Relaxed structures from a DFT study of an O vacancy near the interface of amorphous HfO2 on amorphous In3GaZn2O8

They can include metastable forms and reference structures, such as a clean host or a free molecule. Learned potentials proposed many of the starting structures, and made any amorphous part.

A reaction's end (Ga10HHf40In30O159Zn20, charge +1), relaxed in HSE06:
260
Lattice="11 0 0 0 11 0 0 0 26.6804" pbc="T T T"
H 8.107 1.452 0.123
O 4.348 5.747 0.296
In 1.7 9.262 0.296
O 4.618 0.086 0.622
Ga 0.843 4.092 0.745
O 3.461 8.28 0.694
O 10.522 5.441 0.94
In 9.64 1.909 1.018
Zn 4.904 1.895 1.169
O 0.334 7.861 1.164
O 7.467 9.921 1.263
O 7.035 5.279 1.4
Zn 6.845 7.324 1.432
O 8.785 7.411 1.605
In 9.604 9.428 1.771
O 0.719 10.277 1.918
O 0.525 2.674 1.968
O 1.943 5.083 1.95
In 4.72 9.55 2.003
In 3.656 6.525 2.056
Zn 7.208 0.42 2.431
Zn 5.907 4.108 2.38
In 8.874 5.319 2.358
Ga 0.713 6.467 2.379
O 9.245 0.425 2.522
In 1.719 1.025 2.451
O 6.366 2.25 2.55
O 3.47 2.175 2.56
O 5.353 7.66 2.733
O 9.111 3.263 2.817
O 3.056 10.415 3.103
O 2.112 7.349 3.231
Zn 3.017 3.897 3.328
O 4.622 5.064 3.41
O 5.747 10.668 3.56
O 10.5 5.954 3.665
In 1.477 9.189 3.747
Zn 4.251 0.866 3.917
O 10.231 9.112 3.887
Zn 7.715 2.497 4.003
In 10.943 3.526 4.044
O 0.625 1.341 4.328
O 7.89 5.659 4.26
In 9.892 0.134 4.56
In 5.727 6.599 4.662
In 9.193 7.407 4.675
O 1.82 4.044 4.793
O 7.233 8.122 4.84
O 7.949 0.699 4.944
In 6.591 9.937 5.374
O 3.436 1.336 5.547
O 7.03 3.122 5.715
O 9.755 3.702 5.684
O 3.798 6.923 5.674
O 1.791 9.253 5.783
Ga 8.046 4.689 5.89
In 1.501 1.139 6.299
In 2.577 5.292 6.272
O 4.7 9.723 6.347
O 6.287 5.548 6.359
O 10.632 0.04 6.528
Ga 3.32 8.472 6.546
O 9.846 7.929 6.555
Zn 5.475 3.604 6.91
Ga 4.218 0.411 6.961
In 7.586 1.444 6.981
Zn 0.271 9.158 7.006
O 7.428 10.376 7.223
O 5.534 1.578 7.42
O 3.811 4.28 7.526
O 8.775 5.317 7.489
O 0.98 5.527 7.505
In 10.544 3.981 7.7
O 2.688 0.274 7.932
O 0.822 2.26 7.942
Ga 9.116 7.051 7.959
O 9.058 2.309 8.08
Zn 6.336 6.063 8.188
O 2.808 8.101 8.275
In 10.268 0.576 8.586
O 7.506 7.567 8.747
O 6.315 4.086 8.817
O 0.442 9.765 8.872
Zn 1.45 6.724 9.008
In 7.007 9.665 9.108
O 10.382 7.024 9.299
Zn 5.408 1.325 9.448
Zn 2.099 1.935 9.39
In 4.292 4.465 9.578
In 2.582 9.774 9.551
O 4.995 10.393 9.58
O 7.278 1.259 9.729
O 9.013 10.044 9.748
In 8.001 3.366 9.764
O 10.016 4.234 9.806
O 5.254 6.415 9.847
O 3.964 2.453 9.896
O 2.642 5.658 10.262
Ga 10.475 8.801 10.275
O 10.409 1.199 10.531
O 1.301 8.041 10.714
O 2.298 0.442 10.754
Ga 9.781 5.904 10.79
In 6.989 7.053 10.999
In 3.766 7.177 11.149
O 1.634 2.96 11.197
O 7.992 5.265 11.17
O 6.619 9.067 11.168
In 8.505 0.587 11.261
O 9.142 7.66 11.337
Ga 5.14 10.124 11.55
In 10.595 3.027 11.595
O 3.548 9.142 11.553
O 8.499 2.704 11.776
Zn 0.741 0.379 11.856
In 3.551 1.915 11.933
O 4.039 4.067 12.104
In 2.022 4.78 12.113
O 10.786 9.684 12.094
O 5.414 0.881 12.221
O 10.863 5.231 12.171
O 5.399 6.746 12.555
In 1.313 8.323 12.79
Zn 8.035 4.212 12.91
O 8.047 10.695 13.028
In 9.113 8.796 13.095
O 10.821 1.513 13.163
O 2.595 6.596 13.166
Ga 4.968 5.091 13.274
O 2.617 1.004 13.569
O 5.198 9.855 13.67
O 6.383 4.089 13.805
O 10.694 7.492 13.863
O 1.23 3.933 13.953
Zn 5.871 8.051 13.982
O 7.727 7.743 14.109
Hf 6.364 0.409 14.21
Zn 3.372 10.365 14.332
O 9.192 4.6 14.414
Hf 10.97 5.582 14.368
Zn 9.797 0.73 14.705
Hf 1.193 2.033 14.682
O 2.231 8.767 14.659
O 4.319 5.298 15.011
O 5.218 1.923 15.1
Hf 3.143 6.999 15.344
O 8.084 0.446 15.392
O 0.503 10.954 15.398
Zn 8.295 6.715 15.574
O 10.447 2.44 15.661
O 4.902 7.976 15.679
Hf 5.824 3.896 15.774
O 1.493 5.917 15.806
O 2.477 2.365 16.223
O 10.017 5.952 16.249
O 5.874 10.755 16.18
O 3.134 10.704 16.295
O 7.487 2.807 16.39
Hf 9.259 3.863 16.423
O 6.961 5.444 16.39
Hf 1.38 9.734 16.67
Hf 4.351 1.199 16.837
O 7.66 7.936 17.072
Hf 5.833 8.93 17.201
Hf 7.8 0.918 17.313
O 4.656 3.4 17.347
O 2.5 7.82 17.269
O 10.815 8.289 17.384
O 0.167 4.116 17.579
Hf 0.663 6.412 17.623
O 9.49 10.682 17.672
Hf 2.048 3.315 17.897
O 9.269 2.08 18.23
O 8.664 4.659 18.207
O 5.95 1.265 18.308
Hf 9.063 8.806 18.346
Hf 7.099 6.014 18.351
O 5.332 7.385 18.433
O 4.523 9.892 18.537
O 7.243 10.029 18.528
O 1.308 10.67 18.48
O 3.377 1.879 18.674
O 2.204 5.184 18.698
O 0.914 2.143 19.118
Hf 10.505 0.567 19.219
O 6.018 4.786 19.346
Hf 5.247 2.982 19.423
Hf 10.096 3.676 19.402
Hf 3.647 8.149 19.387
O 10.724 5.888 19.494
O 8.377 7.178 19.491
O 1.543 7.736 19.772
O 10.036 9.476 20.017
Hf 5.926 10.707 20.031
Hf 2.513 0.671 20.082
O 6.836 2.385 20.484
Hf 1.569 5.783 20.617
O 3.661 6.544 20.627
O 4.523 1.022 20.725
O 9.838 1.95 20.684
O 8.748 4.498 20.698
O 2.752 9.723 20.762
O 5.116 9.033 20.915
O 0.652 0.191 20.996
O 0.503 4.002 21.026
O 4.304 3.66 21.128
Hf 9.359 6.332 21.108
Hf 0.747 9.081 21.198
O 7.361 10.639 21.396
O 2.313 1.904 21.735
Hf 7.545 3.455 21.915
O 0.149 6.988 21.888
Hf 0.316 2.147 22.067
O 8.097 7.587 22.074
Hf 4.422 5.469 22.19
O 6.451 5.149 22.359
O 2.298 5.625 22.517
Hf 4.149 2.139 22.637
Hf 3.966 9.135 22.605
Hf 8.261 9.493 22.627
O 2.014 8.571 22.847
O 10.26 9.412 22.821
O 8.911 5.342 23.047
O 4.313 0.049 23.153
O 6.246 2.296 23.222
O 8.945 2.571 23.216
O 4.813 7.312 23.228
O 4.1 4.033 23.618
O 0.53 0.712 23.699
Hf 7.296 6.518 23.742
O 0.454 3.255 23.807
Hf 1.375 6.857 23.797
O 7.225 8.593 24.166
O 8.588 10.863 24.322
Hf 9.77 4.204 24.518
Hf 7.556 1.726 24.567
O 3.253 1.878 24.58
Hf 10.566 10.242 24.71
O 3.947 9.176 24.797
O 10.969 5.89 24.902
O 5.799 5.776 24.974
O 2.83 6.267 25.027
O 0.588 8.452 25.246
Hf 4.095 0.124 25.271
O 6.236 0.302 25.292
Hf 1.155 1.87 25.269
O 8.014 3.509 25.369
O 8.446 6.272 25.45
Hf 4.514 7.338 25.536
Hf 3.84 4.283 25.584
Hf 7.312 9.692 25.937
O 2.172 0.064 26.017
O 10.714 0.631 26.196
O 10.608 3.186 26.21
O 9.321 9.109 26.173
O 2.173 3.461 26.311
Zn 6.757 4.654 26.282
Hf 10.06 7.103 26.327
O 5.258 3.201 26.487
O 6.078 8.221 26.548

A reaction's end (Ga10HHf40In30O159Zn20, charge +1), relaxed in HSE06:
260
Lattice="11 0 0 0 11 0 0 0 26.6804" pbc="T T T"
O 4.369 5.72 0.264
In 1.683 9.256 0.292
O 4.629 0.095 0.617
O 3.457 8.271 0.668
Ga 0.785 4.041 0.755
O 10.479 5.407 0.942
In 9.418 1.901 1.139
O 0.327 7.826 1.135
Zn 4.856 1.925 1.179
O 7.514 9.952 1.199
O 7.019 5.268 1.448
Zn 6.838 7.333 1.468
O 8.776 7.408 1.584
In 9.601 9.412 1.804
O 1.924 5.067 1.924
O 0.684 10.254 1.902
O 0.414 2.66 1.976
In 3.657 6.503 2.027
In 4.657 9.556 2.014
Zn 7.177 0.422 2.401
In 8.868 5.295 2.401
Ga 0.709 6.452 2.372
In 1.633 1.032 2.461
O 3.396 2.176 2.538
Zn 5.929 4.105 2.491
O 9.199 0.336 2.654
O 6.256 2.234 2.657
O 5.332 7.666 2.725
O 9.07 3.295 3.047
O 3.011 10.431 3.099
O 2.119 7.35 3.195
Zn 2.982 3.901 3.32
O 4.593 5.078 3.428
O 5.731 10.656 3.54
O 10.498 5.972 3.67
In 1.47 9.171 3.768
Zn 4.245 0.898 3.881
O 10.26 9.077 3.923
Zn 7.652 2.451 4.092
In 10.916 3.53 4.118
O 7.882 5.684 4.302
O 0.591 1.347 4.361
In 9.863 0.1 4.632
In 5.719 6.622 4.681
In 9.191 7.405 4.71
O 1.813 4.048 4.809
O 7.229 8.148 4.825
O 7.916 0.696 5.041
In 6.581 9.954 5.384
O 3.431 1.341 5.527
O 3.789 6.929 5.684
O 7.036 3.133 5.803
O 9.78 3.789 5.785
O 1.787 9.227 5.804
Ga 8.047 4.705 5.939
In 1.498 1.168 6.306
In 2.574 5.296 6.285
O 4.689 9.728 6.343
O 6.272 5.57 6.378
O 10.642 0.036 6.567
O 9.829 7.941 6.591
Ga 3.321 8.472 6.567
Ga 4.204 0.418 6.941
Zn 5.464 3.614 6.932
Zn 0.277 9.151 7.034
In 7.564 1.433 7.073
O 7.395 10.358 7.261
O 5.504 1.578 7.445
O 3.797 4.277 7.543
O 0.989 5.555 7.53
O 8.723 5.335 7.571
In 10.552 4.013 7.752
O 2.681 0.286 7.927
O 0.824 2.277 7.96
Ga 9.101 7.069 7.998
O 9.064 2.314 8.125
Zn 6.35 6.064 8.21
O 2.831 8.11 8.305
In 10.285 0.585 8.607
O 6.303 4.086 8.844
O 7.496 7.582 8.792
O 0.455 9.77 8.898
Zn 1.456 6.743 9.029
In 6.995 9.671 9.142
O 10.382 7.038 9.322
Zn 2.101 1.95 9.4
Zn 5.381 1.316 9.461
In 4.289 4.473 9.592
In 2.599 9.796 9.557
O 4.958 10.387 9.617
O 7.257 1.247 9.723
In 7.999 3.384 9.774
O 10.026 4.248 9.838
O 9.017 10.05 9.766
O 3.957 2.464 9.914
O 5.254 6.421 9.864
O 2.645 5.665 10.279
Ga 10.482 8.811 10.293
O 10.413 1.206 10.55
O 1.306 8.036 10.73
O 2.303 0.455 10.762
Ga 9.787 5.923 10.811
In 6.991 7.065 11.015
In 3.766 7.195 11.145
O 1.632 2.969 11.216
O 7.997 5.278 11.182
O 6.606 9.077 11.192
In 8.501 0.595 11.256
O 9.143 7.674 11.358
In 10.594 3.037 11.607
O 3.527 9.148 11.605
Ga 5.124 10.129 11.576
O 8.492 2.709 11.775
Zn 0.746 0.389 11.864
In 3.551 1.927 11.945
O 4.038 4.072 12.118
In 2.024 4.791 12.124
O 10.8 9.694 12.109
O 5.414 0.89 12.234
O 10.868 5.247 12.19
O 5.394 6.757 12.563
In 1.33 8.336 12.799
Zn 8.042 4.223 12.91
O 8.053 10.706 13.029
In 9.125 8.812 13.109
O 10.821 1.526 13.169
O 2.593 6.599 13.194
Ga 4.973 5.101 13.275
O 2.616 1.005 13.575
O 5.203 9.862 13.678
O 6.39 4.1 13.803
O 10.706 7.512 13.88
O 1.234 3.943 13.966
Zn 5.879 8.058 13.983
O 7.734 7.747 14.104
Hf 6.372 0.417 14.204
Zn 3.379 10.369 14.33
O 9.2 4.613 14.413
Hf 10.982 5.601 14.374
Zn 9.8 0.735 14.701
Hf 1.195 2.043 14.681
O 2.236 8.772 14.682
O 4.328 5.298 15.016
O 5.226 1.932 15.093
Hf 3.157 6.995 15.344
O 8.09 0.447 15.389
O 0.507 10.958 15.39
Zn 8.302 6.715 15.564
O 10.449 2.438 15.664
O 4.911 7.98 15.678
Hf 5.831 3.899 15.768
O 1.505 5.925 15.815
O 2.49 2.374 16.213
O 5.88 10.759 16.175
O 10.024 5.959 16.252
O 3.142 10.709 16.293
O 7.494 2.809 16.382
Hf 9.263 3.869 16.41
O 6.97 5.446 16.385
Hf 1.387 9.731 16.644
Hf 4.356 1.205 16.822
O 7.663 7.944 17.055
Hf 5.84 8.936 17.197
Hf 7.802 0.92 17.306
O 4.665 3.415 17.346
O 2.532 7.819 17.286
O 10.832 8.294 17.367
O 0.176 4.115 17.566
Hf 0.675 6.418 17.626
O 9.497 10.68 17.651
Hf 2.054 3.317 17.886
O 9.271 2.071 18.227
O 8.671 4.652 18.197
O 5.946 1.265 18.29
Hf 7.104 6.012 18.344
Hf 9.071 8.804 18.319
O 5.346 7.38 18.426
O 4.527 9.887 18.54
O 7.253 10.033 18.524
O 1.316 10.66 18.462
O 3.381 1.879 18.656
O 2.217 5.184 18.685
O 0.914 2.132 19.095
Hf 10.509 0.559 19.2
Hf 5.245 2.98 19.407
Hf 10.109 3.666 19.379
O 6.049 4.777 19.364
Hf 3.639 8.134 19.35
O 10.732 5.88 19.479
O 8.396 7.172 19.461
O 1.535 7.722 19.744
Hf 2.527 0.64 20.037
O 10.029 9.472 20.001
Hf 5.939 10.714 20.028
O 6.844 2.362 20.446
Hf 1.579 5.774 20.604
O 3.663 6.541 20.61
O 4.525 1.017 20.706
O 9.845 1.94 20.678
O 8.766 4.492 20.676
O 2.766 9.699 20.733
O 5.146 9.049 20.928
O 0.67 0.174 20.963
O 0.527 3.994 20.985
O 4.31 3.661 21.116
Hf 9.377 6.328 21.082
Hf 0.751 9.072 21.172
O 7.374 10.671 21.402
O 2.325 1.892 21.681
Hf 7.528 3.477 21.852
O 0.163 6.98 21.871
Hf 0.35 2.131 22.02
O 8.081 7.561 22.021
Hf 4.416 5.473 22.184
O 6.451 5.149 22.349
O 2.302 5.625 22.507
Hf 4.119 2.136 22.619
Hf 3.969 9.149 22.587
Hf 8.271 9.458 22.571
O 2.012 8.589 22.83
O 10.263 9.386 22.775
O 8.936 5.354 23.015
O 4.308 0.063 23.154
O 6.223 2.269 23.152
O 8.87 2.641 23.226
O 4.756 7.314 23.216
O 4.096 4.026 23.606
O 0.507 0.715 23.65
O 0.455 3.271 23.726
Hf 7.332 6.498 23.724
Hf 1.386 6.877 23.782
O 7.239 8.556 24.124
O 8.571 10.838 24.246
Hf 7.515 1.622 24.422
Hf 9.831 4.215 24.489
O 3.228 1.889 24.562
Hf 10.564 10.215 24.68
O 3.97 9.188 24.79
O 5.809 5.795 24.923
O 10.976 5.903 24.869
O 2.818 6.246 25.027
O 0.608 8.451 25.229
Hf 4.073 0.137 25.279
O 6.25 0.291 25.288
Hf 1.097 1.854 25.256
O 8.459 6.144 25.44
O 7.947 3.405 25.489
Hf 4.506 7.332 25.506
Hf 3.765 4.247 25.567
Hf 7.305 9.64 25.912
O 2.166 0.063 26.013
O 10.689 0.592 26.121
O 10.635 3.219 26.096
O 9.298 9.043 26.086
O 2.151 3.402 26.346
Zn 6.589 4.737 26.34
Hf 10.043 7.077 26.326
H 8.214 3.012 26.373
O 5.217 3.191 26.453
O 6.093 8.174 26.531
